Relaxed crystal structures

Na2Co2O5 (Ccc2), relaxed in r2SCAN:
{"group": "Ccc2", "cell": {"a": 6.629, "b": 15.9, "c": 5.438}, "sites": [["Na", "8d", 0.3295, 0.0697, 0.95], ["Co", "8d", 0.1505, 0.149, 0.4487], ["O", "8d", 0.3286, 0.0737, 0.3803], ["O", "8d", 0.0669, 0.1357, 0.7567], ["O", "4c", 0.25, 0.25, 0.4035]]}

Na2CoO3 (Ama2), relaxed in r2SCAN:
{"group": "Ama2", "cell": {"a": 6.217, "b": 10.931, "c": 5.128}, "sites": [["Na", "8c", -0.0149, 0.1366, 0.395], ["Co", "4b", 0.25, 0.0605, -0.0862], ["O", "4b", 0.25, 0.2145, 0.0111], ["O", "4b", 0.25, 0.0276, 0.5812], ["O", "4a", 0, 0, 0.0489]]}
